Relaxed structures: Sr on ZnTe(001)

The contact is strained to fit the semiconductor's face, in one or more orientations, and the learned potential PET-MAD chose the terminations. DFT then relaxed each cell, with the semiconductor's middle held.

A periodic cell with two interfaces (Sr11Te21Zn16), relaxed in r2SCAN:
48
Lattice="4.3237 4.3237 0 -4.3237 4.3237 0 2.0634 -2.1747 40.8576" pbc="T T T"
Zn -2.162 2.162 0.764
Zn 2.162 2.162 0.764
Te -2.162 4.324 2.293
Te 2.162 4.324 2.293
Zn 0 0 3.822
Zn 0 4.324 3.822
Te 0 2.162 5.35
Te 0 6.486 5.35
Zn -2.162 2.163 6.869
Zn 2.162 2.162 6.869
Te -2.162 4.325 8.403
Te 2.162 4.325 8.402
Zn 0 0.002 9.916
Zn 0 4.326 9.914
Te -0.002 2.165 11.504
Te -0.001 6.488 11.505
Sr -2.164 4.328 12.927
Sr 2.159 4.326 12.93
Te -0.001 0.017 15.417
Te -0.004 4.33 15.421
Sr -2.173 2.173 16.87
Sr 2.168 2.176 16.879
Sr -0.024 -0.026 20.144
Sr 0.045 4.375 20.133
Te -0.144 2.182 22.524
Te 4.389 2.225 22.914
Sr 2.143 0.177 23.872
Sr 1.978 4.1 24.338
Sr 4.758 2.542 26.654
Te -0.59 3.829 26.74
Zn 1.656 1.563 26.773
Zn -0.74 1.12 26.874
Sr 1.836 3.977 29.053
Sr 2.054 -0.039 29.597
Te 4.238 2.085 30.748
Te -0.171 2.035 30.921
Zn 2.005 2.171 32.438
Zn 2.031 6.433 32.49
Te 2.058 -0.013 33.972
Te 2.056 4.29 34.002
Zn -0.098 4.311 35.507
Zn 4.225 4.311 35.507
Te -0.099 2.149 37.036
Te 4.225 2.149 37.036
Zn 2.063 2.149 38.565
Zn 2.063 6.473 38.565
Te 2.063 -0.013 40.093
Te 2.063 4.311 40.093
